Relaxed point defects in CsGaGe4Se10 (I-4)

Each is one defect in a periodic cell, named by the atoms that it adds and removes. Nearby atoms may have rearranged, and its site needn't be the most stable one. Unless it was free, the lattice is the bulk crystal's, which may come from another functional.

Se in place of one Cs atom (Cs2Ga3Ge12Se31, charge -3), loosely relaxed in r2SCAN+rVV10:
48
Lattice="4.3862 4.3862 7.5909 -8.7724 8.7724 0 -13.1586 -4.3862 7.5909" pbc="T T T"
Se -5.436 1.886 2.526
Se -12.35 7.024 2.504
Se -8.832 8.286 2.592
Ga -4.365 0.116 3.751
Se -12.923 4.434 4.79
Se -6.153 7.757 4.839
Se -6.13 -1.054 4.991
Se -11.289 1.041 5.028
Se -2.651 1.199 5.002
Se -4.923 4.396 5.101
Ge -13.754 6.119 6.246
Ge -12.281 2.728 6.283
Ge -3.817 2.7 6.386
Ge -5.365 6.287 6.49
Se -6.03 10.074 7.299
Se -19.255 3.325 7.424
Se 1.772 5.13 7.388
Se -1.879 3.488 7.526
Se -15.644 5.36 7.502
Se -11.961 7.031 7.511
Se -14.049 1.793 7.568
Se -3.389 7.071 7.579
Se -12.278 -1.945 7.698
Cs -8.712 -0.05 7.71
Se -10.449 3.357 7.67
Se -8.057 8.661 7.748
Se -5.364 1.694 7.834
Se -7.13 6.387 8.102
Ge -6.197 12.039 8.678
Ge -6.103 3.893 8.764
Ge -20.267 4.886 8.846
Ge -14.755 3.637 8.875
Ge -11.364 5.191 8.886
Ge -2.766 5.197 8.924
Se -16.394 2.556 10.122
Se -18.676 6.045 10.122
Se -7.65 2.678 10.188
Se -13.104 4.483 10.332
Se -9.83 6.215 10.3
Se -4.332 4.378 10.439
Ga -17.447 4.349 11.351
Ga -8.744 4.368 11.421
Se -8.564 0.036 12.258
Se -15.739 5.514 12.511
Se -10.516 3.378 12.721
Ge -9.499 1.542 13.772
Ge -17.006 7.018 13.931
Cs -13.193 4.369 15.127

Se in place of one Cs atom (Cs2Ga3Ge12Se31, charge -2, atomic moments summing to 0.6 μB), loosely relaxed in r2SCAN+rVV10:
48
Lattice="4.3862 4.3862 7.5909 -8.7724 8.7724 0 -13.1586 -4.3862 7.5909" pbc="T T T"
Ge -10.446 7.924 1.198
Se -5.467 1.813 2.516
Se -12.18 7.014 2.456
Se -8.798 8.678 2.724
Ga -4.358 0.053 3.734
Se -13.072 4.356 4.724
Se -6.137 -1.137 4.885
Se -2.663 1.221 4.937
Se -11.436 0.972 4.999
Se -6.177 7.894 4.981
Se -5.003 4.362 5.106
Ge -12.409 2.68 6.237
Ge -13.864 6.016 6.209
Ge -3.812 2.685 6.375
Ge -5.337 6.293 6.466
Se 1.772 5.256 7.433
Cs -8.671 -0.007 7.462
Se -14.194 1.736 7.507
Se -19.283 3.39 7.531
Se -1.876 3.525 7.48
Se -15.783 5.329 7.462
Se -12.108 6.96 7.483
Cs -0.044 8.699 7.538
Se -5.358 10.476 7.456
Se -12.199 -1.798 7.578
Se -10.562 3.288 7.606
Se -3.438 7.101 7.621
Se -5.237 1.534 7.841
Se -7.272 6.204 7.942
Ge -6.116 3.715 8.727
Ge -14.88 3.593 8.808
Ge -11.496 5.108 8.826
Ge -20.28 5.089 8.852
Ge -2.815 5.176 8.899
Se -7.018 8.133 9.12
Se -16.519 2.57 10.124
Se -7.763 2.612 10.101
Se -18.603 6.162 10.073
Se -9.964 6.168 10.205
Se -13.215 4.371 10.277
Se -4.444 4.434 10.399
Ga -17.521 4.4 11.344
Ga -8.834 4.351 11.299
Se -8.597 0.075 12.272
Se -15.71 5.528 12.466
Se -10.585 3.302 12.592
Ge -9.507 1.626 13.797
Ge -16.787 7.133 13.806

Se in place of one Ga atom (Cs3Ga2Ge12Se31, charge +1), loosely relaxed in r2SCAN+rVV10:
48
Lattice="4.3862 4.3862 7.5909 -8.7724 8.7724 0 -13.1586 -4.3862 7.5909" pbc="T T T"
Ge -10.342 7.984 1.342
Se -11.954 6.909 2.706
Se -5.638 1.956 2.788
Se -8.689 8.71 2.842
Se -4.346 0.057 3.881
Se -13.247 4.298 4.735
Se -4.189 4.522 4.831
Se -6.287 -1.205 4.886
Se -11.426 0.962 4.995
Se -2.353 1.337 4.976
Se -6.168 7.754 5.014
Ge -12.439 2.651 6.235
Ge -13.942 5.969 6.234
Ge -3.508 2.865 6.347
Ge -5.131 6.115 6.297
Se -19.295 3.437 7.548
Se -10.569 3.434 7.466
Se -15.813 5.333 7.528
Se -7.014 5.287 7.481
Se -12.229 6.993 7.509
Cs -8.824 0.006 7.604
Se -14.131 1.744 7.617
Se -5.201 1.777 7.598
Se 1.753 5.278 7.647
Cs -8.745 8.737 7.604
Se -12.261 -1.77 7.657
Se -1.683 3.568 7.701
Se -3.483 7.106 7.701
Se -5.305 10.483 7.661
Ge -11.511 5.132 8.828
Ge -14.852 3.62 8.876
Ge -6.063 3.61 8.863
Ge -20.241 5.143 8.896
Ge -2.8 5.231 8.974
Se -7.706 2.547 10.13
Se -16.531 2.609 10.131
Se -9.837 6.116 10.117
Se -18.59 6.194 10.156
Se -13.183 4.431 10.33
Se -4.477 4.44 10.411
Ga -8.829 4.305 11.356
Ga -17.535 4.407 11.37
Se -8.839 -0.037 12.415
Se -10.618 3.239 12.573
Se -15.744 5.442 12.591
Ge -9.563 1.635 13.904
Ge -16.779 7.088 13.88
Cs -13.146 4.391 15.127

Cs in place of one Se atom (Cs4Ga3Ge12Se29, charge +1), relaxed in r2SCAN+rVV10:
48
Lattice="4.3862 4.3862 7.5909 -8.7724 8.7724 0 -13.1586 -4.3862 7.5909" pbc="T T T"
Ge -10.018 8.077 1.183
Se -5.189 1.735 2.58
Se -11.32 7.058 2.856
Ga -4.694 8.64 3.66
Ga -4.037 -0.043 3.766
Cs -0.222 4.665 3.957
Se -12.938 4.192 4.747
Se -5.888 -1.17 4.813
Se -4.239 4.377 4.888
Se -11.43 0.742 5.115
Se -2.346 1.097 5.072
Se -6.252 7.591 5.14
Ge -13.779 5.906 6.14
Ge -12.383 2.5 6.303
Ge -3.476 2.685 6.356
Ge -5.082 6.006 6.387
Se -19.521 3.324 7.333
Se -15.774 5.229 7.27
Se -12.299 -1.971 7.435
Se -5.431 10.503 7.435
Se -14.216 1.641 7.57
Se -1.603 3.473 7.597
Se -12.129 6.811 7.567
Cs -8.616 -0.195 7.665
Se -5.135 1.691 7.714
Se -10.565 3.123 7.7
Se -6.915 5.225 7.668
Se 1.772 5.313 7.659
Se -3.376 7.001 7.719
Cs -8.715 8.785 8.009
Ge -14.975 3.565 8.743
Ge -20.813 4.791 8.699
Ge -11.514 4.943 8.885
Ge -5.901 3.556 8.996
Ge -2.569 5.148 8.986
Se -16.749 2.558 9.906
Se -7.557 2.458 10.238
Se -9.903 6.003 10.199
Se -13.327 4.281 10.29
Se -19.419 5.841 10.291
Se -4.231 4.368 10.472
Ga -8.803 4.206 11.342
Se -15.974 5.449 12.143
Se -9.124 -0.103 12.173
Se -10.73 3.204 12.416
Ge -16.952 6.998 13.574
Ge -9.697 1.591 13.731
Cs -13.306 4.439 14.878

Cs in place of one Se atom (Cs4Ga3Ge12Se29, charge -1), loosely relaxed in r2SCAN+rVV10:
48
Lattice="4.3862 4.3862 7.5909 -8.7724 8.7724 0 -13.1586 -4.3862 7.5909" pbc="T T T"
Cs -4.471 4.425 0.102
Ge -10.288 8.205 1.7
Se -12.297 6.877 2.345
Se -5.627 1.66 2.549
Ga -4.47 -0.182 3.625
Cs 0.63 4.015 4.149
Se -4.318 4.252 4.618
Se -13.096 4.289 4.73
Se -2.615 0.914 4.809
Se -6.177 7.622 4.819
Se -11.4 0.952 4.907
Se -6.199 -1.124 5.022
Ge -3.67 2.538 6.126
Ge -5.169 5.933 6.073
Ge -12.438 2.583 6.224
Ge -13.879 5.966 6.202
Se -7.061 5.161 7.293
Se -5.451 1.608 7.399
Se -19.147 3.599 7.446
Se -3.46 6.853 7.44
Cs -8.926 -0.258 7.471
Se -10.56 3.219 7.541
Se -1.814 3.204 7.472
Se -15.737 5.286 7.514
Se -12.081 6.891 7.465
Se -14.145 1.676 7.616
Se 1.641 5.338 7.615
Cs -8.564 8.606 7.582
Se -5.226 10.647 7.838
Se -12.321 -1.848 7.937
Ge -6.146 3.472 8.709
Ge -2.782 4.99 8.749
Ge -11.429 5.04 8.802
Ge -14.809 3.586 8.872
Ge -20.429 4.814 9.23
Se -7.761 2.44 10.048
Se -9.748 6.044 10.065
Se -18.56 6.19 10.132
Se -16.434 2.625 10.222
Se -4.482 4.23 10.197
Se -13.112 4.378 10.315
Ga -8.805 4.215 11.333
Ga -17.505 4.492 11.392
Se -8.8 0.036 12.53
Se -10.57 3.249 12.618
Se -15.759 5.409 12.716
Ge -16.703 7.138 14.024
Ge -9.58 1.668 14.091

Cs in place of one Se atom (Cs4Ga3Ge12Se29, charge -3), relaxed in r2SCAN+rVV10:
48
Lattice="4.3862 4.3862 7.5909 -8.7724 8.7724 0 -13.1586 -4.3862 7.5909" pbc="T T T"
Cs -4.517 4.414 0.154
Ge -10.281 8.437 1.676
Se -12.08 6.914 2.519
Se -5.444 1.622 2.779
Ga -4.311 -0.214 3.848
Ga -4.815 9.035 3.827
Cs 0.637 2.987 4.58
Se -3.647 4.006 4.652
Se -6.818 8.26 4.708
Se -13.219 4.238 4.834
Se -6.212 -1.177 5.023
Se -11.482 0.992 4.964
Se -2.478 0.53 5.271
Ge -4.745 6.136 5.654
Ge -3.41 2.43 6.31
Ge -12.556 2.552 6.342
Ge -13.992 5.933 6.296
Se -6.712 5.272 7.03
Se -19.124 3.618 7.232
Cs -8.856 -0.084 7.389
Se 1.537 5.325 7.433
Se -2.981 6.696 7.396
Se -5.348 1.666 7.491
Se -12.17 6.818 7.537
Se -15.865 5.32 7.597
Se -12.42 -1.776 7.723
Se -14.307 1.696 7.719
Se -10.706 3.175 7.7
Se -1.696 2.918 7.907
Cs -8.208 8.493 7.925
Se -5.186 10.833 7.882
Ge -6.035 3.675 8.586
Ge -11.624 4.999 8.938
Ge -2.551 4.961 8.873
Ge -15.054 3.585 9.002
Ge -20.394 4.898 9.046
Se -18.502 6.322 9.802
Se -7.75 2.647 9.886
Se -4.454 4.396 10.205
Se -9.96 6.099 10.151
Se -16.764 2.69 10.293
Se -13.334 4.365 10.44
Ga -8.836 4.278 11.282
Se -8.928 -0.005 12.404
Se -10.629 3.271 12.477
Se -16.028 5.304 12.696
Ge -9.671 1.671 13.937
Ge -16.73 7.173 13.925

Cs in place of one Se atom (Cs4Ga3Ge12Se29, charge -2, atomic moments summing to 0.7 μB), loosely relaxed in r2SCAN+rVV10:
48
Lattice="4.3862 4.3862 7.5909 -8.7724 8.7724 0 -13.1586 -4.3862 7.5909" pbc="T T T"
Cs -4.444 4.396 0.128
Ge -10.338 8.099 1.394
Ge -7.467 9.314 1.892
Se -12.236 6.92 2.415
Se -5.501 1.704 2.706
Ga -4.329 -0.121 3.739
Cs 0.782 3.28 4.56
Se -4.05 4.203 4.616
Se -6.456 7.77 4.583
Se -12.993 4.346 4.77
Se -6.117 -1.122 5.043
Se -2.48 0.798 5.026
Se -11.352 1.033 4.958
Ge -5.012 6.135 5.913
Ge -3.536 2.573 6.194
Ge -12.406 2.639 6.296
Ge -13.873 5.962 6.262
Se -6.901 5.274 7.256
Se -5.38 1.694 7.442
Se -5.734 10.57 7.381
Cs -8.846 -0.158 7.463
Se -15.764 5.284 7.512
Se 1.555 5.368 7.499
Se -3.15 6.856 7.469
Se -14.173 1.702 7.58
Se -12.145 6.895 7.612
Se -1.743 3.121 7.67
Se -10.558 3.249 7.666
Cs -8.665 8.494 7.669
Se -12.389 -1.837 7.932
Se -19.61 3.231 7.901
Ge -6.043 3.617 8.681
Ge -2.627 5.045 8.832
Ge -14.867 3.573 8.884
Ge -11.502 5.032 8.929
Se -18.463 6.228 9.909
Se -7.705 2.586 10.008
Se -16.552 2.638 10.16
Se -4.414 4.336 10.232
Se -9.86 6.098 10.196
Se -13.206 4.314 10.396
Ga -17.68 4.526 11.308
Ga -8.738 4.29 11.358
Se -8.737 0.064 12.531
Se -10.52 3.314 12.601
Se -15.902 5.345 12.709
Ge -16.923 7.026 14
Ge -9.606 1.693 14.061

Ga in place of one Se atom (Cs3Ga4Ge12Se29, charge +1), loosely relaxed in r2SCAN+rVV10:
48
Lattice="4.3862 4.3862 7.5909 -8.7724 8.7724 0 -13.1586 -4.3862 7.5909" pbc="T T T"
Se -6.816 7.665 0.821
Ge -10.639 7.473 1.616
Se -5.369 1.646 2.347
Ga -1.039 0.889 2.463
Ga -4.537 -0.214 3.606
Se -4.359 4.32 4.467
Se -2.471 0.824 4.604
Se -12.935 4.4 4.882
Se -6.172 7.635 4.915
Se -11.219 1.078 5.064
Se -6.131 -1.03 5.159
Ge -3.51 2.698 5.931
Ge -5.071 5.942 6.087
Ge -13.845 6.014 6.346
Ge -12.292 2.696 6.391
Se -1.596 3.337 7.148
Se -5.172 1.675 7.321
Se -3.271 6.885 7.31
Se -6.872 5.194 7.427
Cs -8.865 8.378 7.417
Se -5.825 10.477 7.383
Se -15.76 5.28 7.534
Se -11.933 -1.623 7.625
Se -14.028 1.77 7.732
Se -10.453 3.391 7.731
Cs -8.633 -0.046 7.823
Se -12.235 7.002 7.784
Se 1.996 5.77 8.023
Ge -2.583 5.007 8.58
Ge -5.854 3.502 8.735
Ge -14.759 3.679 8.959
Ge -11.439 5.12 9.017
Ge -20.6 5.461 9.285
Se -8.294 11.045 9.913
Se -7.473 2.567 10.149
Se -16.532 2.782 10.182
Se -4.143 4.232 10.161
Se -9.728 6.162 10.223
Se -13.147 4.428 10.509
Se -18.826 6.357 10.517
Ga -8.564 4.385 11.366
Ga -17.569 4.533 11.463
Se -10.399 3.383 12.582
Se -8.733 0.126 12.658
Se -15.858 5.612 12.796
Ge -9.408 1.887 14.057
Ge -17.006 7.159 14.147
Cs -13.086 4.674 14.989

Ga in place of one Se atom (Cs3Ga4Ge12Se29, charge -1), loosely relaxed in r2SCAN+rVV10:
48
Lattice="4.3862 4.3862 7.5909 -8.7724 8.7724 0 -13.1586 -4.3862 7.5909" pbc="T T T"
Ge -10.442 7.993 1.251
Se -12.14 6.994 2.496
Se -5.673 1.727 2.724
Se -8.811 8.693 2.808
Ga -4.45 -0.057 3.8
Se -4.172 4.478 4.738
Se -6.083 -1.395 4.909
Se -2.679 1.066 4.993
Se -6.077 7.899 4.996
Se -11.394 0.786 5.166
Se -12.38 4.317 5.249
Ge -5.065 6.159 6.163
Ge -3.74 2.723 6.261
Ge -13.663 5.945 6.373
Ge -11.949 2.445 6.846
Se -7.114 5.358 7.118
Cs -8.65 -0.395 7.365
Ga -9.805 3.842 7.392
Se -15.639 5.069 7.38
Se -5.571 1.819 7.493
Se 1.776 5.344 7.533
Se -5.397 10.553 7.478
Se -12.19 -1.798 7.622
Se -3.364 7.022 7.581
Se -14.072 1.576 7.7
Se -1.949 3.288 7.731
Se -19.325 3.368 7.651
Cs -8.94 8.642 7.741
Se -12.422 7.194 7.947
Ge -6.346 3.735 8.675
Ge -14.731 3.487 8.91
Ge -20.297 5.118 8.936
Ge -2.876 5.119 8.918
Ge -11.39 5.228 8.963
Se -8.273 2.925 9.775
Se -16.601 2.662 10.069
Se -4.779 4.584 10.243
Se -18.692 6.26 10.199
Se -13.184 4.368 10.425
Se -10.131 6.481 10.6
Ga -17.458 4.508 11.31
Ga -8.937 4.634 11.492
Se -8.63 0.084 12.352
Se -10.648 3.251 12.538
Se -15.655 5.573 12.496
Ge -9.519 1.69 13.836
Ge -16.76 7.138 13.84
Cs -13.106 4.36 15.135

Ga in place of one Se atom (Cs3Ga4Ge12Se29, charge -3), loosely relaxed in r2SCAN+rVV10:
48
Lattice="4.3862 4.3862 7.5909 -8.7724 8.7724 0 -13.1586 -4.3862 7.5909" pbc="T T T"
Cs -4.48 4.496 0.017
Ge -10.302 8.022 1.314
Se -5.074 1.734 2.452
Se -11.854 6.94 2.661
Se -8.605 8.726 2.795
Ga -4.287 -0.066 3.834
Se -6.087 -1.386 4.695
Se -11.633 0.621 4.814
Se -12.739 4.167 4.925
Se -4.574 4.375 4.987
Se -2.666 1.084 5.186
Se -6.026 7.856 5.157
Ge -13.76 5.88 6.16
Ge -12.104 2.358 6.524
Ge -3.792 2.707 6.51
Ge -5.132 6.124 6.493
Cs -8.603 -0.069 7.001
Ga -9.767 3.575 7.261
Se -15.741 5.209 7.341
Se -14.339 1.625 7.444
Se -19.259 3.508 7.495
Se -5.299 10.633 7.458
Se -12.133 -1.691 7.609
Se -1.799 3.415 7.634
Se -3.197 7.043 7.551
Se -12.381 7.073 7.641
Se 1.875 5.393 7.678
Se -5.444 1.891 7.925
Se -6.914 5.659 7.919
Cs -8.947 8.738 7.924
Ge -11.43 5.062 8.657
Ge -14.833 3.496 8.762
Ge -20.179 5.22 8.872
Ge -2.59 5.219 8.989
Ge -6.265 3.752 9.495
Se -9.095 2.558 9.551
Se -16.568 2.617 10.121
Se -18.501 6.252 10.112
Se -13.194 4.286 10.212
Se -10.261 6.304 10.357
Se -4.161 4.802 10.587
Ga -9.221 4.326 11.197
Ga -17.464 4.442 11.361
Se -8.686 0.222 12.286
Se -15.658 5.661 12.427
Se -10.809 3.353 12.801
Ge -16.739 7.271 13.748
Ge -9.524 1.773 13.88

Ga in place of one Se atom (Cs3Ga4Ge12Se29, charge -2, atomic moments summing to 0.6 μB), loosely relaxed in r2SCAN+rVV10:
48
Lattice="4.3862 4.3862 7.5909 -8.7724 8.7724 0 -13.1586 -4.3862 7.5909" pbc="T T T"
Cs -4.495 4.512 0.015
Ge -10.283 8.019 1.315
Se -5.093 1.752 2.433
Se -11.852 6.944 2.652
Se -8.585 8.713 2.801
Ga -4.303 -0.062 3.785
Se -6.092 -1.416 4.664
Se -11.582 0.64 4.755
Se -12.607 4.222 4.918
Se -4.59 4.366 4.965
Se -6.027 7.882 5.118
Se -2.692 1.053 5.172
Ge -13.743 5.892 6.143
Ge -12.123 2.334 6.405
Ge -5.151 6.134 6.437
Ge -3.795 2.7 6.474
Cs -8.531 -0.128 7.064
Se -15.698 5.128 7.286
Se -19.257 3.515 7.442
Se -14.184 1.597 7.522
Se -5.296 10.613 7.469
Se -12.126 -1.707 7.608
Se -1.796 3.427 7.567
Ga -10.194 3.472 7.63
Se -3.254 7.038 7.566
Se -12.405 7.148 7.641
Se 1.87 5.405 7.711
Cs -8.891 8.785 7.844
Se -5.432 1.927 7.946
Se -6.936 5.634 7.858
Ge -14.786 3.5 8.78
Ge -11.514 5.245 8.786
Ge -20.172 5.193 8.859
Ge -2.576 5.21 8.943
Ge -6.242 3.799 9.465
Se -9.163 2.524 9.598
Se -16.505 2.588 10.112
Se -18.456 6.199 10.067
Se -13.213 4.37 10.273
Se -10.203 6.37 10.411
Se -4.149 4.727 10.543
Ga -9.236 4.339 11.228
Ga -17.426 4.417 11.349
Se -8.753 0.194 12.305
Se -15.633 5.656 12.411
Se -10.791 3.388 12.842
Ge -16.752 7.234 13.735
Ge -9.529 1.761 13.905

Ga in place of one Cs atom (Cs2Ga4Ge12Se30, charge +2), loosely relaxed in r2SCAN+rVV10:
48
Lattice="4.3862 4.3862 7.5909 -8.7724 8.7724 0 -13.1586 -4.3862 7.5909" pbc="T T T"
Ge -10.188 7.913 1.582
Se -12.148 6.949 2.545
Se -5.358 1.769 2.579
Se -8.454 8.334 3.003
Ga -4.513 -0.016 3.94
Se -13.269 4.159 4.702
Se -4.206 4.39 4.797
Se -6.227 -1.306 4.907
Se -2.595 0.935 5.012
Se -11.495 0.756 5.093
Se -6.066 7.813 5.168
Ge -12.402 2.584 6.235
Ge -3.674 2.617 6.197
Ge -13.887 5.849 6.235
Ge -5.094 6.022 6.316
Se -19.529 3.413 7.368
Se -12.108 6.892 7.38
Se -3.178 6.895 7.447
Cs -8.696 -0.043 7.518
Se -10.507 3.305 7.451
Se -15.776 5.223 7.538
Se -5.796 10.621 7.46
Se -6.973 5.377 7.58
Se -14.041 1.649 7.682
Se -5.205 1.752 7.749
Se -12.488 -1.844 7.838
Ga 0.478 3.357 7.845
Se -1.914 3.011 7.971
Se 1.838 5.411 7.976
Ge -11.436 5.065 8.742
Ge -14.755 3.56 8.88
Ge -6.068 3.661 8.927
Ge -20.289 5.036 8.893
Ge -2.725 5.199 8.995
Se -18.525 6.037 10.002
Se -9.705 6.031 9.969
Se -16.408 2.498 10.171
Se -7.641 2.47 10.17
Se -13.104 4.45 10.315
Se -4.442 4.567 10.435
Ga -8.856 4.245 11.3
Ga -17.514 4.263 11.302
Se -9.207 -0.064 12.301
Se -10.705 3.22 12.539
Se -15.841 5.489 12.514
Ge -17.026 7.081 13.711
Ge -9.611 1.647 13.83
Cs -13.123 4.667 14.953

Ga in place of one Cs atom (Cs2Ga4Ge12Se30, charge +3, atomic moments summing to 0.6 μB), relaxed in r2SCAN+rVV10:
48
Lattice="4.3862 4.3862 7.5909 -8.7724 8.7724 0 -13.1586 -4.3862 7.5909" pbc="T T T"
Ge -10.189 7.939 1.569
Se -12.15 6.964 2.518
Se -5.387 1.775 2.588
Se -8.448 8.342 2.984
Ga -4.356 8.63 3.72
Ga -4.514 -0.018 3.912
Se -13.172 4.143 4.698
Se -4.289 4.352 4.817
Se -6.244 -1.32 4.867
Se -2.609 0.915 5.015
Se -11.43 0.768 5.106
Se -6.091 7.799 5.151
Ge -3.678 2.592 6.212
Ge -13.925 5.847 6.202
Ge -12.353 2.564 6.276
Ge -5.117 6.028 6.309
Se -19.545 3.453 7.315
Se -12.092 6.863 7.306
Se -5.816 10.648 7.44
Cs -8.668 -0.1 7.519
Se -10.467 3.316 7.503
Se -15.772 5.181 7.521
Se -7.023 5.271 7.511
Se -3.225 6.881 7.465
Se -13.998 1.67 7.717
Se -12.493 -1.833 7.843
Se -5.19 1.724 7.796
Ga 0.498 3.354 7.797
Se -1.908 3.006 7.959
Se 1.821 5.433 7.975
Ge -11.431 5.093 8.748
Ge -14.735 3.572 8.918
Ge -6.082 3.633 8.94
Ge -20.279 5.043 8.88
Ge -2.726 5.174 8.99
Se -9.6 6.065 9.933
Se -18.485 6.013 9.978
Se -7.743 2.499 10.133
Se -16.332 2.474 10.238
Se -13.079 4.516 10.334
Se -4.477 4.578 10.423
Ga -8.834 4.261 11.387
Se -9.247 -0.027 12.275
Se -15.867 5.487 12.53
Se -10.706 3.288 12.577
Ge -17.052 7.113 13.678
Ge -9.619 1.665 13.838
Cs -13.176 4.662 15.061

Ga in place of one Cs atom (Cs2Ga4Ge12Se30, charge +1, atomic moments summing to 0.6 μB), loosely relaxed in r2SCAN+rVV10:
48
Lattice="4.3862 4.3862 7.5909 -8.7724 8.7724 0 -13.1586 -4.3862 7.5909" pbc="T T T"
Ge -10.225 7.93 1.503
Se -12.17 6.952 2.42
Se -5.441 1.767 2.615
Se -8.56 8.514 2.97
Ga -4.457 -0.031 3.851
Se -13.24 4.189 4.716
Se -4.26 4.397 4.845
Se -6.195 -1.256 4.911
Se -2.617 0.98 5.03
Se -11.504 0.79 5.077
Se -6.058 7.82 5.168
Ge -12.431 2.582 6.242
Ge -13.87 5.894 6.224
Ge -3.722 2.622 6.275
Ge -5.116 6.038 6.344
Ga 0.539 3.017 7.398
Se -19.382 3.452 7.431
Se -12.079 6.889 7.394
Cs -8.759 -0.094 7.49
Se -10.529 3.278 7.466
Se -15.748 5.27 7.547
Se -3.262 6.938 7.536
Se -5.425 1.736 7.631
Se -7.006 5.422 7.614
Se -5.459 10.526 7.557
Se -14.097 1.672 7.67
Se -12.368 -1.834 7.755
Se 1.818 5.322 7.845
Se -2.011 3.068 7.978
Ge -11.433 5.057 8.753
Ge -14.777 3.577 8.89
Ge -6.117 3.645 8.9
Ge -20.251 5.073 8.912
Ge -2.78 5.173 8.999
Se -9.745 6.042 10.015
Se -18.525 6.087 10.075
Se -16.415 2.534 10.206
Se -7.709 2.491 10.165
Se -13.101 4.429 10.31
Se -4.484 4.476 10.441
Ga -8.891 4.248 11.335
Ga -17.484 4.316 11.364
Se -9.058 -0.062 12.36
Se -15.724 5.514 12.494
Se -10.711 3.225 12.596
Ge -16.854 7.091 13.766
Ge -9.594 1.638 13.867
Cs -13.166 4.506 15.11

Ge in place of one Se atom (Cs3Ga3Ge13Se29, charge -2), loosely relaxed in r2SCAN+rVV10:
48
Lattice="4.3862 4.3862 7.5909 -8.7724 8.7724 0 -13.1586 -4.3862 7.5909" pbc="T T T"
Cs -4.404 4.316 0.064
Ge -10.13 8.121 1.714
Se -12.048 7.054 2.641
Se -5.42 1.796 2.831
Ge -8.554 9.591 3.042
Ga -4.903 8.837 3.597
Ga -4.297 -0.009 3.933
Se -7.068 7.975 4.183
Se -3.816 4.235 4.816
Se -13.04 4.361 4.811
Se -6.154 -1.136 4.994
Se -11.483 1.088 5.022
Se -2.517 0.758 5.353
Ge -4.813 6.233 5.903
Ge -13.891 6.003 6.279
Ge -3.428 2.638 6.439
Ge -12.502 2.688 6.377
Se -11.925 -1.825 7.04
Se -19.321 3.356 7.313
Se -6.753 5.377 7.279
Cs -8.653 0.169 7.376
Se -15.797 5.385 7.527
Se -14.3 1.767 7.626
Se -12.144 6.933 7.599
Se -3.09 6.853 7.587
Se -5.292 1.805 7.678
Cs -8.488 8.657 7.711
Se -10.69 3.261 7.803
Se -1.656 3.162 7.941
Se 1.991 5.483 7.89
Se -5.262 10.546 7.969
Ge -20.224 5.222 8.631
Ge -6.029 3.773 8.808
Ge -15.018 3.635 8.934
Ge -11.647 5.092 8.996
Ge -2.582 5.094 9.015
Se -18.321 6.238 9.625
Se -16.739 2.625 10.139
Se -7.751 2.718 10.054
Se -10.023 6.172 10.286
Se -4.436 4.518 10.403
Se -13.391 4.446 10.462
Ga -8.867 4.367 11.392
Se -9.175 -0.255 12.396
Se -10.634 3.195 12.526
Se -16.275 5.116 12.701
Ge -9.537 1.589 13.848
Ge -16.943 6.992 13.918

Ge in place of one Se atom (Cs3Ga3Ge13Se29, charge -1, atomic moments summing to 0.6 μB), loosely relaxed in r2SCAN+rVV10:
48
Lattice="4.3862 4.3862 7.5909 -8.7724 8.7724 0 -13.1586 -4.3862 7.5909" pbc="T T T"
Ge -10.114 7.994 1.712
Se -12.092 7.022 2.59
Se -5.496 1.8 2.674
Ge -8.478 9.222 3.201
Ga -4.375 -0.006 3.813
Se -6.65 7.871 4.539
Se -4.142 4.318 4.728
Se -13.008 4.348 4.791
Se -6.191 -1.114 4.938
Se -11.455 1.001 5.034
Se -2.585 0.918 5.144
Ge -5.071 6.16 5.997
Ge -13.885 6.024 6.206
Ge -12.474 2.65 6.334
Ge -3.562 2.703 6.321
Se -11.919 -1.793 7.278
Se -6.948 5.364 7.329
Cs -8.646 0.119 7.362
Se -19.288 3.38 7.458
Se -15.775 5.369 7.472
Se -3.283 6.947 7.486
Se -14.271 1.762 7.603
Se -5.337 1.816 7.631
Se -12.146 6.937 7.551
Cs -0.036 8.7 7.594
Se -10.663 3.276 7.741
Se -1.734 3.304 7.716
Cs -8.637 8.722 7.737
Se -5.249 10.481 7.913
Se 2.09 5.475 8.028
Ge -6.091 3.74 8.815
Ge -20.173 5.213 8.802
Ge -14.965 3.64 8.888
Ge -11.593 5.104 8.95
Ge -2.7 5.144 8.885
Se -18.288 6.277 9.768
Se -16.664 2.637 10.131
Se -7.785 2.683 10.059
Se -4.472 4.532 10.342
Se -9.996 6.157 10.29
Se -13.339 4.451 10.4
Ga -17.786 4.496 11.241
Ga -8.879 4.344 11.418
Se -9.07 -0.195 12.484
Se -10.621 3.184 12.609
Se -16.037 5.2 12.734
Ge -9.477 1.623 13.951
Ge -16.859 7.013 13.968

Ge in place of one Cs atom (Cs2Ga3Ge13Se30, charge +1), relaxed in r2SCAN+rVV10:
48
Lattice="4.3862 4.3862 7.5909 -8.7724 8.7724 0 -13.1586 -4.3862 7.5909" pbc="T T T"
Cs -4.581 4.396 0.124
Ge -10.573 8.109 1.211
Se -12.358 7.2 2.407
Se -5.69 1.941 2.761
Se -8.918 8.786 2.755
Ga -4.407 0.183 3.817
Ga -4.448 8.747 3.804
Se -4.141 4.33 4.831
Se -12.854 4.693 4.79
Se -11.188 1.363 4.904
Se -6.238 7.616 4.961
Se -6.179 -0.939 5.064
Se -2.552 0.964 5.109
Ge -12.308 2.939 6.231
Ge -5.115 5.999 6.178
Ge -13.869 6.207 6.298
Ge -3.536 2.642 6.393
Se -6.983 4.792 7.203
Ge -9.289 6.04 7.381
Se -15.71 5.36 7.527
Se 1.694 5.503 7.484
Se -5.571 10.612 7.497
Cs -8.819 -0.09 7.625
Se -19.427 3.439 7.558
Se -12.234 -1.716 7.657
Se -5.272 1.585 7.668
Se -13.875 1.903 7.665
Se -3.646 6.973 7.734
Se -1.761 3.332 7.802
Se -10.488 3.661 7.761
Se -12.214 7.141 7.795
Ge -14.802 3.697 8.935
Ge -20.361 5.14 8.913
Ge -5.999 3.41 8.952
Ge -2.762 5.129 8.965
Ge -11.661 5.288 9.155
Se -9.635 6.249 9.988
Se -16.468 2.611 10.135
Se -7.738 2.571 10.246
Se -18.691 6.135 10.204
Se -4.488 4.387 10.429
Se -13.245 4.438 10.602
Ga -8.565 4.454 11.458
Se -8.82 0.106 12.37
Se -15.875 5.487 12.621
Se -10.44 3.625 12.674
Ge -9.547 1.785 13.86
Ge -16.938 7.157 13.874
